Relaxed structures: Fddd TiSi2(111) on Pnma MoO3(100)

4 cells of TiSi2(111) on 6 of MoO3(100), with [2-1-1] along [010]; the film is strained by −0.4% and −3.7% in the plane and +1.2% along its normal. The learned potential PET-MAD placed the film on the substrate, for up to three pairs of terminations. DFT then relaxed up to 6 Å on each side of the interface, with the rest of the substrate held and the rest of the film rigid, and the same atoms of each slab alone.

The interface (36 Mo, 108 O, 64 Si and 32 Ti atoms), relaxed in r2SCAN+rVV10:
240
Lattice="7.3737 0 0 0 11.7044 0 0 0 50.4" pbc="T T F"
O 0.919 0.112 7.662
O 4.606 0.112 7.662
O 0.919 4.014 7.662
O 4.606 4.014 7.662
O 0.919 7.915 7.662
O 4.606 7.915 7.662
Mo 0.919 0.282 9.319
Mo 4.606 0.282 9.319
Mo 0.919 4.184 9.319
Mo 4.606 4.184 9.319
Mo 0.919 8.085 9.319
Mo 4.606 8.085 9.319
O 0.918 2.015 9.535
O 4.605 2.015 9.535
O 0.918 5.917 9.535
O 4.605 5.917 9.535
O 0.918 9.818 9.535
O 4.605 9.818 9.535
O 2.762 3.886 9.86
O 6.449 3.886 9.86
O 2.762 7.787 9.86
O 6.449 7.787 9.86
O 2.762 11.689 9.86
O 6.449 11.689 9.86
O 0.917 0.001 11.697
O 4.604 0.001 11.697
O 0.917 3.903 11.697
O 4.604 3.903 11.697
O 0.917 7.804 11.697
O 4.604 7.804 11.697
O 2.76 1.88 11.996
O 6.447 1.88 11.996
O 2.76 5.781 11.996
O 6.447 5.781 11.996
O 2.76 9.682 11.996
O 6.447 9.682 11.996
Mo 2.764 3.609 12.224
Mo 6.451 3.609 12.224
Mo 2.764 7.511 12.224
Mo 6.451 7.511 12.224
Mo 2.764 11.412 12.224
Mo 6.451 11.412 12.224
O 2.765 3.767 13.889
O 6.452 3.767 13.889
O 2.765 7.669 13.889
O 6.452 7.669 13.889
O 2.765 11.57 13.889
O 6.452 11.57 13.889
O 0.922 1.817 14.484
O 4.609 1.817 14.484
O 0.922 5.718 14.484
O 4.609 5.718 14.484
O 0.922 9.62 14.484
O 4.609 9.62 14.484
Mo 0.922 1.651 16.15
Mo 4.609 1.651 16.15
Mo 0.922 5.553 16.15
Mo 4.609 5.553 16.15
Mo 0.922 9.454 16.15
Mo 4.609 9.454 16.15
O 0.922 3.819 16.372
O 4.609 3.819 16.372
O 0.922 7.721 16.372
O 4.609 7.721 16.372
O 0.922 11.622 16.372
O 4.609 11.622 16.372
O 2.765 1.95 16.68
O 6.452 1.95 16.68
O 2.765 5.852 16.68
O 6.452 5.852 16.68
O 2.765 9.753 16.68
O 6.452 9.753 16.68
O 0.922 1.951 18.501
O 4.609 1.951 18.501
O 0.922 5.852 18.501
O 4.609 5.852 18.501
O 0.922 9.754 18.501
O 4.609 9.754 18.501
O 2.765 0.082 18.809
O 6.452 0.082 18.809
O 2.765 3.984 18.809
O 6.452 3.984 18.809
O 2.765 7.885 18.809
O 6.452 7.885 18.809
Mo 2.765 2.25 19.031
Mo 6.452 2.25 19.031
Mo 2.765 6.152 19.031
Mo 6.452 6.152 19.031
Mo 2.765 10.053 19.031
Mo 6.452 10.053 19.031
O 2.765 2.085 20.697
O 6.452 2.085 20.697
O 2.765 5.986 20.697
O 6.452 5.986 20.697
O 2.765 9.888 20.697
O 6.452 9.888 20.697
O 0.922 0.134 21.292
O 4.609 0.134 21.292
O 0.922 4.035 21.292
O 4.609 4.035 21.292
O 0.922 7.937 21.292
O 4.609 7.937 21.292
Mo 0.937 0.214 22.949
Mo 4.593 4.104 22.938
Mo 0.899 7.995 22.945
Mo 4.647 0.213 22.959
Mo 0.929 4.122 22.955
Mo 4.599 8.009 22.962
O 0.956 2.041 23.181
O 4.603 2.058 23.19
O 0.904 5.974 23.182
O 4.604 5.95 23.195
O 0.941 9.826 23.21
O 4.599 9.826 23.158
O 6.505 0.05 23.579
O 6.429 3.962 23.576
O 2.771 0.047 23.671
O 2.782 4.027 23.68
O 2.716 7.874 23.693
O 6.459 7.899 23.689
O 4.681 0.008 25.174
O 0.885 4.028 25.3
O 4.564 7.976 25.415
O 0.929 0.122 25.544
O 6.426 5.824 25.527
O 2.771 1.99 25.639
Mo 6.397 3.647 25.607
O 6.378 1.93 25.735
Mo 2.696 3.71 25.723
Mo 2.709 7.636 25.73
Mo 2.848 11.548 25.72
O 4.561 3.998 25.766
Mo 6.359 7.514 25.753
Mo 6.478 11.433 25.811
O 2.748 5.898 25.874
O 0.853 7.851 25.872
O 6.456 9.687 25.884
O 2.715 9.822 25.87
O 3.49 0.355 27.411
O 6.747 4.079 27.494
O 6.333 11.678 27.566
O 2.111 3.747 27.746
O 3.169 7.871 27.728
O 5.69 6.932 27.806
Si 0.693 4.223 28.448
Si 4.167 6.721 28.384
Si 4.297 1.266 28.537
Si 1.18 10.382 28.828
Si 5.056 3.563 29.406
Si 1.344 6.489 29.414
Si 1.285 0.929 29.519
Ti 6.348 11.684 29.54
Ti 2.673 2.926 29.614
Ti 6.354 5.802 29.559
Ti 2.702 8.642 29.624
Si 5.006 9.645 29.611
Ti 3.537 5.649 30.536
Ti 7.242 8.614 30.508
Ti 7.19 2.775 30.595
Ti 3.452 11.517 30.569
Si 4.958 7.633 30.93
Si 4.911 1.797 31.028
Si 1.244 4.75 31.028
Si 1.188 10.62 31.155
Si 5.711 4.699 31.819
Si 2.021 7.595 31.844
Si 2.016 1.776 31.854
Si 5.683 10.566 31.858
Si 7.153 0.817 32.191
Si 3.466 3.735 32.186
Si 7.149 6.675 32.176
Si 3.47 9.547 32.166
Si 4.221 0.689 33.104
Si 0.536 3.623 33.11
Si 4.234 6.537 33.067
Si 0.531 9.444 33.133
Ti 5.627 2.719 33.432
Ti 1.942 5.646 33.448
Ti 5.622 8.569 33.443
Ti 1.933 11.498 33.438
Ti 2.721 2.625 34.35
Ti 6.408 5.551 34.35
Ti 2.721 8.477 34.35
Ti 6.408 11.403 34.35
Si 0.448 1.714 34.707
Si 4.135 4.64 34.707
Si 0.448 7.566 34.707
Si 4.135 10.492 34.707
Si 4.905 1.64 35.621
Si 1.218 4.566 35.621
Si 4.905 7.492 35.621
Si 1.218 10.418 35.621
Si 2.671 0.662 35.934
Si 6.358 3.588 35.934
Si 2.671 6.514 35.934
Si 6.358 9.44 35.934
Si 7.128 0.592 36.841
Si 3.441 3.518 36.841
Si 7.128 6.444 36.841
Si 3.441 9.37 36.841
Ti 1.167 2.602 37.204
Ti 4.854 5.528 37.204
Ti 1.167 8.454 37.204
Ti 4.854 11.38 37.204
Ti 5.636 2.522 38.085
Ti 1.95 5.448 38.085
Ti 5.636 8.374 38.085
Ti 1.95 11.301 38.085
Si 3.353 1.65 38.43
Si 7.04 4.577 38.43
Si 3.353 7.503 38.43
Si 7.04 10.429 38.43
Si 0.435 1.51 39.378
Si 4.122 4.436 39.378
Si 0.435 7.362 39.378
Si 4.122 10.288 39.378
Si 5.568 0.557 39.691
Si 1.881 3.483 39.691
Si 5.568 6.409 39.691
Si 1.881 9.335 39.691
Si 2.679 0.449 40.412
Si 6.366 3.375 40.412
Si 2.679 6.301 40.412
Si 6.366 9.227 40.412
Ti 4.057 2.484 41.047
Ti 0.37 5.41 41.047
Ti 4.057 8.336 41.047
Ti 0.37 11.262 41.047
Ti 1.12 2.385 41.811
Ti 4.807 5.311 41.811
Ti 1.12 8.237 41.811
Ti 4.807 11.163 41.811
Si 6.255 1.361 42.214
Si 2.568 4.287 42.214
Si 6.255 7.213 42.214
Si 2.568 10.139 42.214
Si 2.722 0.721 42.761
Si 6.408 3.647 42.761
Si 2.722 6.573 42.761
Si 6.408 9.499 42.761

The strained slab of Fddd TiSi2(111) alone (64 Si and 32 Ti atoms), relaxed in r2SCAN+rVV10:
96
Lattice="7.3737 0 0 0 11.7044 0 0 0 28" pbc="T T F"
Si 4.923 1.587 6.956
Si 1.236 4.513 6.956
Si 4.923 7.44 6.956
Si 1.236 10.366 6.956
Si 1.388 0.939 7.556
Si 5.075 3.865 7.556
Si 1.388 6.791 7.556
Si 5.075 9.717 7.556
Ti 2.822 2.851 7.939
Ti 6.509 5.777 7.939
Ti 2.822 8.703 7.939
Ti 6.509 11.629 7.939
Ti 7.238 2.744 8.695
Ti 3.551 5.67 8.695
Ti 7.238 8.596 8.695
Ti 3.551 11.522 8.695
Si 4.965 1.824 9.314
Si 1.278 4.75 9.314
Si 4.965 7.676 9.313
Si 1.278 10.602 9.313
Si 2.046 1.74 10.058
Si 5.732 4.667 10.058
Si 2.046 7.593 10.058
Si 5.732 10.519 10.058
Si 7.2 0.79 10.39
Si 3.513 3.716 10.39
Si 7.2 6.642 10.39
Si 3.513 9.568 10.39
Si 4.264 0.667 11.33
Si 0.577 3.593 11.33
Si 4.264 6.519 11.33
Si 0.577 9.446 11.33
Ti 5.663 2.711 11.667
Ti 1.976 5.637 11.667
Ti 5.663 8.563 11.667
Ti 1.976 11.489 11.667
Ti 2.765 2.609 12.575
Ti 6.452 5.535 12.575
Ti 2.765 8.461 12.575
Ti 6.452 11.388 12.575
Si 0.492 1.698 12.932
Si 4.179 4.624 12.932
Si 0.492 7.55 12.932
Si 4.179 10.476 12.932
Si 4.949 1.625 13.846
Si 1.262 4.551 13.846
Si 4.949 7.477 13.846
Si 1.262 10.403 13.846
Si 2.715 0.646 14.159
Si 6.402 3.572 14.159
Si 2.715 6.498 14.159
Si 6.402 9.425 14.159
Si 7.172 0.576 15.066
Si 3.485 3.502 15.066
Si 7.172 6.429 15.066
Si 3.485 9.355 15.066
Ti 1.211 2.586 15.429
Ti 4.898 5.512 15.429
Ti 1.211 8.438 15.429
Ti 4.898 11.364 15.429
Ti 5.681 2.507 16.31
Ti 1.994 5.433 16.31
Ti 5.681 8.359 16.31
Ti 1.994 11.285 16.31
Si 3.397 1.635 16.655
Si 7.084 4.561 16.655
Si 3.397 7.487 16.655
Si 7.084 10.413 16.655
Si 0.479 1.494 17.604
Si 4.166 4.42 17.604
Si 0.479 7.346 17.604
Si 4.166 10.272 17.604
Si 5.612 0.541 17.916
Si 1.925 3.467 17.916
Si 5.612 6.393 17.916
Si 1.925 9.319 17.916
Si 2.723 0.433 18.637
Si 6.41 3.359 18.637
Si 2.723 6.285 18.637
Si 6.41 9.211 18.637
Ti 4.101 2.469 19.272
Ti 0.414 5.395 19.272
Ti 4.101 8.321 19.272
Ti 0.414 11.247 19.272
Ti 1.165 2.369 20.036
Ti 4.851 5.295 20.036
Ti 1.165 8.221 20.036
Ti 4.851 11.147 20.036
Si 6.299 1.345 20.439
Si 2.612 4.271 20.439
Si 6.299 7.198 20.439
Si 2.612 10.124 20.439
Si 2.766 0.705 20.987
Si 6.452 3.631 20.987
Si 2.766 6.557 20.987
Si 6.452 9.484 20.987
